Relaxed structures: P63/mmc Nb2GaC(0001) on Pna21 MgSiN2(010)

10 cells of Nb2GaC(0001) on 3 of MgSiN2(010), with [1-100] along [100]; the film is strained by −2.8% and −4.5% in the plane and +3.1% along its normal. The learned potential PET-MAD placed the film on the substrate, for up to three pairs of terminations. DFT then relaxed up to 6 Å on each side of the interface, with the rest of the substrate held and the rest of the film rigid, and the same atoms of each slab alone.

The interface (20 C, 20 Ga, 36 Mg, 72 N, 40 Nb and 36 Si atoms), relaxed in r2SCAN+rVV10:
224
Lattice="0 5.2609 0 -14.9217 0 0 0 0 46.08" pbc="T T F"
N -14.253 2.891 7.127
N -9.279 2.891 7.127
N -4.306 2.891 7.127
Mg -9.999 4.757 7.282
Mg -5.025 4.757 7.282
Mg -0.051 4.757 7.282
N -12.012 4.677 7.548
N -7.038 4.677 7.548
N -2.064 4.677 7.548
Si -12.716 3.144 7.606
Si -7.742 3.144 7.606
Si -2.768 3.144 7.606
N -12.038 2.048 8.73
N -7.064 2.048 8.73
N -2.09 2.048 8.73
Si -12.505 0.367 8.915
Si -7.532 0.367 8.915
Si -2.558 0.367 8.915
Mg -9.982 2.175 8.899
Mg -5.009 2.175 8.899
Mg -0.035 2.175 8.899
N -14.232 0.256 9.101
N -9.258 0.256 9.101
N -4.284 0.256 9.101
N -11.746 5.019 10.354
N -6.772 5.019 10.354
N -1.798 5.019 10.354
Si -10.015 4.893 10.534
Si -5.041 4.893 10.534
Si -0.067 4.893 10.534
Mg -12.438 3.079 10.553
Mg -7.464 3.079 10.553
Mg -2.49 3.079 10.553
N -14.549 3.203 10.728
N -9.575 3.203 10.728
N -4.601 3.203 10.728
N -14.541 0.576 11.947
N -9.567 0.576 11.947
N -4.593 0.576 11.947
Si -10.012 2.261 12.145
Si -5.038 2.261 12.145
Si -0.065 2.261 12.145
Mg -12.437 0.441 12.161
Mg -7.463 0.441 12.161
Mg -2.489 0.441 12.161
N -11.741 2.373 12.337
N -6.767 2.373 12.337
N -1.793 2.373 12.337
N -14.228 2.888 13.569
N -9.254 2.888 13.569
N -4.28 2.888 13.569
Mg -9.95 4.82 13.745
Mg -4.976 4.82 13.745
Mg -0.003 4.82 13.745
Si -12.499 3 13.762
Si -7.525 3 13.762
Si -2.551 3 13.762
N -12.052 4.688 13.954
N -7.078 4.688 13.954
N -2.104 4.688 13.954
N -12.052 2.057 15.174
N -7.078 2.057 15.174
N -2.104 2.057 15.174
Si -12.499 0.37 15.367
Si -7.525 0.37 15.367
Si -2.551 0.37 15.367
Mg -9.95 2.189 15.384
Mg -4.976 2.189 15.384
Mg -0.003 2.189 15.384
N -14.228 0.257 15.559
N -9.254 0.257 15.559
N -4.28 0.257 15.559
N -11.741 5.004 16.792
N -6.767 5.004 16.792
N -1.793 5.004 16.792
Mg -12.437 3.072 16.967
Mg -7.463 3.072 16.967
Mg -2.489 3.072 16.967
Si -10.012 4.891 16.984
Si -5.038 4.891 16.984
Si -0.065 4.891 16.984
N -14.539 3.204 17.177
N -9.565 3.204 17.177
N -4.591 3.204 17.177
N -14.539 0.573 18.397
N -9.565 0.573 18.397
N -4.591 0.573 18.397
Mg -12.437 0.441 18.607
Mg -7.463 0.441 18.607
Mg -2.489 0.441 18.607
Si -10.012 2.261 18.59
Si -5.038 2.261 18.59
Si -0.065 2.261 18.59
N -11.741 2.373 18.782
N -6.767 2.373 18.782
N -1.793 2.373 18.782
N -14.228 2.888 20.015
N -9.254 2.888 20.015
N -4.28 2.888 20.015
Si -12.506 2.996 20.224
Si -7.529 3.002 20.19
Si -2.541 3 20.22
Mg -14.914 4.822 20.209
Mg -9.963 4.806 20.185
Mg -4.981 4.821 20.169
N -7.095 4.689 20.336
N -12.059 4.688 20.421
N -2.087 4.687 20.396
N -7.085 2.05 21.594
N -2.069 2.063 21.638
Si -7.546 0.364 21.736
N -12.09 2.063 21.671
Si -12.498 0.353 21.85
Si -2.534 0.376 21.797
Mg -9.985 2.157 21.811
Mg -4.974 2.216 21.829
N -4.264 0.302 21.945
Mg -14.876 2.192 21.873
N -9.265 0.234 21.996
N -14.224 0.221 22.059
N -6.765 4.913 23.064
N -1.816 4.999 23.246
Si -5.065 4.914 23.317
N -11.689 5.011 23.276
Mg -7.536 3.074 23.356
Mg -2.435 3.028 23.522
Si -9.947 4.862 23.472
Si -0.096 4.898 23.499
Mg -12.345 3.052 23.597
N -9.615 3.142 23.602
N -4.517 3.29 23.57
N -14.594 3.205 23.718
N -4.84 0.687 24.703
N -9.316 0.511 24.84
Mg -7.141 0.459 24.841
N -14.527 0.62 24.842
Mg -2.828 0.331 24.917
Mg -12.52 0.414 24.982
Si -5.059 2.414 24.992
Si -9.795 2.167 25.064
Si -0.138 2.229 25.116
N -6.803 2.523 25.157
N -1.932 2.23 25.546
N -11.499 2.263 25.634
Nb -6.828 3.254 27.077
Nb -5.23 0.553 27.175
Nb -12.783 3.244 27.237
Nb -3.709 3.229 27.185
Nb -14.277 0.57 27.284
Nb -8.409 0.625 27.255
Nb -9.916 3.245 27.321
Nb -11.318 0.693 27.368
Nb -0.844 3.23 27.355
Nb -2.26 0.696 27.451
C -5.316 2.363 28.396
C -6.808 5.028 28.444
C -8.303 2.384 28.46
C -3.823 5.003 28.517
C -14.26 2.352 28.566
C -11.326 2.388 28.623
C -2.328 2.405 28.647
C -12.795 4.997 28.568
C -9.802 5.02 28.558
C -0.807 5.004 28.615
Nb -6.799 1.49 29.742
Nb -9.769 1.517 29.834
Nb -3.866 1.503 29.817
Nb -8.273 4.127 29.778
Nb -5.33 4.107 29.756
Nb -12.788 1.485 29.869
Nb -0.82 1.506 29.886
Nb -14.256 4.121 29.861
Nb -11.29 4.136 29.87
Nb -2.359 4.138 29.871
Ga -14.269 0.612 32.057
Ga -11.285 0.612 32.057
Ga -8.3 0.612 32.057
Ga -5.316 0.612 32.057
Ga -2.332 0.612 32.057
Ga -12.777 3.243 32.057
Ga -9.793 3.243 32.057
Ga -6.808 3.243 32.057
Ga -3.824 3.243 32.057
Ga -0.84 3.243 32.057
Nb -12.777 1.495 34.264
Nb -9.793 1.495 34.264
Nb -6.808 1.495 34.264
Nb -3.824 1.495 34.264
Nb -0.84 1.495 34.264
Nb -14.269 4.126 34.264
Nb -11.285 4.126 34.264
Nb -8.3 4.126 34.264
Nb -5.316 4.126 34.264
Nb -2.332 4.126 34.264
C -14.27 2.378 35.553
C -11.286 2.378 35.553
C -8.301 2.378 35.553
C -5.317 2.378 35.553
C -2.333 2.378 35.553
C -12.778 5.008 35.553
C -9.793 5.008 35.553
C -6.809 5.008 35.553
C -3.825 5.008 35.553
C -0.841 5.008 35.553
Nb -14.269 0.63 36.815
Nb -11.284 0.63 36.815
Nb -8.3 0.63 36.815
Nb -5.316 0.63 36.815
Nb -2.331 0.63 36.815
Nb -12.777 3.26 36.815
Nb -9.792 3.26 36.815
Nb -6.808 3.26 36.815
Nb -3.823 3.26 36.815
Nb -0.839 3.26 36.815
Ga -12.774 1.509 39.015
Ga -9.79 1.509 39.015
Ga -6.806 1.509 39.015
Ga -3.821 1.509 39.015
Ga -0.837 1.509 39.015
Ga -14.267 4.139 39.015
Ga -11.282 4.139 39.015
Ga -8.298 4.139 39.015
Ga -5.314 4.139 39.015
Ga -2.329 4.139 39.015

The strained slab of P63/mmc Nb2GaC(0001) alone (20 C, 20 Ga and 40 Nb atoms), relaxed in r2SCAN+rVV10:
80
Lattice="0 5.2609 0 -14.9217 0 0 0 0 25.6" pbc="T T F"
Nb -14.29 0.586 6.944
Nb -11.306 0.586 6.944
Nb -8.321 0.586 6.945
Nb -5.337 0.586 6.944
Nb -2.353 0.586 6.944
Nb -12.798 3.217 6.944
Nb -9.813 3.217 6.944
Nb -6.829 3.217 6.944
Nb -3.845 3.217 6.944
Nb -0.861 3.217 6.944
C -14.29 2.336 8.168
C -11.306 2.336 8.168
C -8.321 2.337 8.169
C -5.337 2.336 8.168
C -2.353 2.336 8.168
C -12.798 4.966 8.169
C -9.814 4.966 8.169
C -6.829 4.967 8.169
C -3.845 4.966 8.168
C -0.861 4.966 8.169
Nb -12.798 1.457 9.454
Nb -9.813 1.457 9.454
Nb -6.829 1.457 9.454
Nb -3.845 1.457 9.454
Nb -0.86 1.457 9.454
Nb -14.29 4.088 9.454
Nb -11.306 4.088 9.454
Nb -8.321 4.088 9.454
Nb -5.337 4.088 9.454
Nb -2.353 4.088 9.454
Ga -14.29 0.566 11.687
Ga -11.306 0.566 11.687
Ga -8.321 0.566 11.687
Ga -5.337 0.566 11.687
Ga -2.353 0.566 11.687
Ga -12.798 3.196 11.687
Ga -9.813 3.196 11.687
Ga -6.829 3.196 11.687
Ga -3.845 3.196 11.687
Ga -0.86 3.196 11.687
Nb -12.798 1.449 13.895
Nb -9.813 1.449 13.895
Nb -6.829 1.449 13.895
Nb -3.845 1.449 13.895
Nb -0.86 1.449 13.895
Nb -14.29 4.08 13.895
Nb -11.306 4.08 13.895
Nb -8.321 4.08 13.895
Nb -5.337 4.08 13.895
Nb -2.353 4.08 13.895
C -14.291 2.332 15.183
C -11.306 2.332 15.183
C -8.322 2.332 15.183
C -5.338 2.332 15.183
C -2.353 2.332 15.183
C -12.799 4.962 15.183
C -9.814 4.962 15.183
C -6.83 4.962 15.183
C -3.845 4.962 15.183
C -0.861 4.962 15.183
Nb -14.289 0.583 16.445
Nb -11.305 0.583 16.445
Nb -8.321 0.583 16.445
Nb -5.336 0.583 16.445
Nb -2.352 0.583 16.445
Nb -12.797 3.214 16.445
Nb -9.813 3.214 16.445
Nb -6.829 3.214 16.445
Nb -3.844 3.214 16.445
Nb -0.86 3.214 16.445
Ga -12.795 1.462 18.645
Ga -9.811 1.462 18.645
Ga -6.826 1.462 18.645
Ga -3.842 1.462 18.645
Ga -0.858 1.462 18.645
Ga -14.287 4.093 18.645
Ga -11.303 4.093 18.645
Ga -8.319 4.093 18.645
Ga -5.334 4.093 18.645
Ga -2.35 4.093 18.645

The interface (20 C, 20 Ga, 36 Mg, 72 N, 40 Nb and 36 Si atoms), relaxed in r2SCAN+rVV10:
224
Lattice="0 5.2609 0 -14.9217 0 0 0 0 46.08" pbc="T T F"
N -12.028 2.103 7.111
N -7.054 2.103 7.111
N -2.08 2.103 7.111
Mg -10.006 2.171 7.267
Mg -5.032 2.171 7.267
Mg -0.058 2.171 7.267
N -14.2 0.272 7.506
N -9.226 0.272 7.506
N -4.252 0.272 7.506
Si -12.575 0.647 7.604
Si -7.601 0.647 7.604
Si -2.627 0.647 7.604
N -11.72 4.99 8.734
N -6.746 4.99 8.734
N -1.772 4.99 8.734
Mg -12.447 3.116 8.845
Mg -7.473 3.116 8.845
Mg -2.499 3.116 8.845
Si -9.989 4.886 8.906
Si -5.016 4.886 8.906
Si -0.042 4.886 8.906
N -14.544 3.203 9.088
N -9.571 3.203 9.088
N -4.597 3.203 9.088
N -14.539 0.575 10.326
N -9.565 0.575 10.326
N -4.591 0.575 10.326
Si -10.015 2.266 10.504
Si -5.042 2.266 10.504
Si -0.068 2.266 10.504
Mg -12.431 0.452 10.569
Mg -7.457 0.452 10.569
Mg -2.483 0.452 10.569
N -11.742 2.385 10.698
N -6.768 2.385 10.698
N -1.794 2.385 10.698
N -14.225 2.888 11.932
N -9.251 2.888 11.932
N -4.277 2.888 11.932
Si -12.499 3 12.126
Si -7.525 3 12.126
Si -2.551 3 12.126
Mg -9.95 4.82 12.11
Mg -4.976 4.82 12.11
Mg -0.003 4.82 12.11
N -12.052 4.688 12.319
N -7.078 4.688 12.319
N -2.104 4.688 12.319
N -12.052 2.057 13.539
N -7.078 2.057 13.539
N -2.104 2.057 13.539
Si -12.499 0.37 13.732
Si -7.525 0.37 13.732
Si -2.551 0.37 13.732
Mg -9.95 2.189 13.749
Mg -4.976 2.189 13.749
Mg -0.003 2.189 13.749
N -14.228 0.257 13.924
N -9.254 0.257 13.924
N -4.28 0.257 13.924
N -11.741 5.004 15.157
N -6.767 5.004 15.157
N -1.793 5.004 15.157
Mg -12.437 3.072 15.332
Mg -7.463 3.072 15.332
Mg -2.489 3.072 15.332
Si -10.012 4.891 15.349
Si -5.038 4.891 15.349
Si -0.065 4.891 15.349
N -14.539 3.204 15.542
N -9.565 3.204 15.542
N -4.591 3.204 15.542
N -14.539 0.573 16.762
N -9.565 0.573 16.762
N -4.591 0.573 16.762
Mg -12.437 0.441 16.971
Mg -7.463 0.441 16.971
Mg -2.489 0.441 16.971
Si -10.012 2.261 16.954
Si -5.038 2.261 16.954
Si -0.065 2.261 16.954
N -11.741 2.373 17.147
N -6.767 2.373 17.147
N -1.793 2.373 17.147
N -14.228 2.888 18.379
N -9.254 2.888 18.379
N -4.28 2.888 18.379
Si -12.499 3 18.572
Si -7.525 3 18.572
Si -2.551 3 18.572
Mg -9.95 4.82 18.555
Mg -4.976 4.82 18.555
Mg -0.003 4.82 18.555
N -12.052 4.688 18.765
N -7.078 4.688 18.765
N -2.104 4.688 18.765
N -12.052 2.057 19.985
N -7.078 2.057 19.985
N -2.104 2.057 19.985
Si -12.5 0.373 20.164
Si -7.516 0.375 20.184
Si -2.556 0.362 20.197
Mg -9.946 2.189 20.173
Mg -4.974 2.189 20.203
Mg -0.011 2.181 20.21
N -9.242 0.273 20.326
N -14.233 0.238 20.375
N -4.285 0.252 20.387
N -11.713 4.998 21.554
N -6.768 5.031 21.641
N -1.82 4.997 21.644
Mg -12.475 3.114 21.722
Si -9.984 4.897 21.738
Mg -2.49 3.033 21.833
Mg -7.434 3.072 21.777
Si -5.035 4.896 21.823
Si -0.089 4.875 21.799
N -9.518 3.226 21.91
N -14.559 3.194 22.034
N -4.616 3.195 22.012
N -9.514 0.607 23.117
N -14.551 0.561 23.181
Mg -12.453 0.506 23.283
N -4.588 0.573 23.253
Si -10.014 2.276 23.284
Si -5.044 2.269 23.45
N -11.721 2.354 23.428
Mg -7.482 0.434 23.523
Si -0.025 2.235 23.479
Mg -2.381 0.382 23.612
N -6.792 2.4 23.642
N -1.758 2.354 23.678
N -9.4 2.973 24.719
N -4.239 2.976 24.796
Mg -10.062 4.933 24.847
N -14.058 2.773 24.862
Si -12.327 3.016 24.897
Mg -14.466 4.77 24.929
Si -7.699 2.952 25.029
N -12.124 4.75 24.985
Mg -5.017 4.815 24.99
Si -2.54 2.974 25.105
N -1.722 4.532 25.644
N -7.292 4.609 25.668
Nb -12.006 0.019 27.051
Nb -10.418 2.689 27.093
Nb -13.537 2.659 27.23
Nb -4.459 2.739 27.23
Nb -3.018 0.095 27.303
Nb -8.863 0.093 27.38
Nb -6.005 0.118 27.422
Nb -1.54 2.817 27.402
Nb -0.165 0.084 27.479
Nb -7.405 2.822 27.469
C -11.955 1.821 28.391
C -10.463 4.459 28.428
C -8.967 1.866 28.535
C -13.464 4.449 28.477
C -0.043 1.844 28.616
C -5.949 1.874 28.63
C -3.025 1.865 28.583
C -4.497 4.474 28.6
C -7.468 4.517 28.728
C -1.578 4.483 28.705
Nb -11.947 3.567 29.727
Nb -13.403 0.946 29.795
Nb -10.503 0.959 29.766
Nb -7.503 1.008 29.916
Nb -4.487 0.983 29.886
Nb -1.527 0.984 29.911
Nb -14.909 3.589 29.891
Nb -9.027 3.598 29.854
Nb -5.965 3.614 29.918
Nb -3.026 3.592 29.9
Ga -11.96 0.083 32.089
Ga -8.976 0.083 32.089
Ga -5.992 0.083 32.089
Ga -3.007 0.083 32.089
Ga -0.023 0.083 32.089
Ga -13.453 2.713 32.089
Ga -10.468 2.713 32.089
Ga -7.484 2.713 32.089
Ga -4.5 2.713 32.089
Ga -1.515 2.713 32.089
Nb -13.452 0.966 34.297
Nb -10.468 0.966 34.297
Nb -7.484 0.966 34.297
Nb -4.499 0.966 34.297
Nb -1.515 0.966 34.297
Nb -11.96 3.597 34.297
Nb -8.976 3.597 34.297
Nb -5.992 3.597 34.297
Nb -3.007 3.597 34.297
Nb -0.023 3.597 34.297
C -11.961 1.848 35.585
C -8.977 1.848 35.585
C -5.992 1.848 35.585
C -3.008 1.848 35.585
C -0.024 1.848 35.585
C -13.453 4.479 35.585
C -10.469 4.479 35.585
C -7.485 4.479 35.585
C -4.5 4.479 35.585
C -1.516 4.479 35.585
Nb -11.96 0.1 36.847
Nb -8.975 0.1 36.847
Nb -5.991 0.1 36.847
Nb -3.007 0.1 36.847
Nb -0.022 0.1 36.847
Nb -13.452 2.731 36.847
Nb -10.468 2.731 36.847
Nb -7.483 2.731 36.847
Nb -4.499 2.731 36.847
Nb -1.514 2.731 36.847
Ga -13.45 0.979 39.047
Ga -10.465 0.979 39.047
Ga -7.481 0.979 39.047
Ga -4.497 0.979 39.047
Ga -1.512 0.979 39.047
Ga -11.958 3.61 39.047
Ga -8.973 3.61 39.047
Ga -5.989 3.61 39.047
Ga -3.005 3.61 39.047
Ga -0.02 3.61 39.047
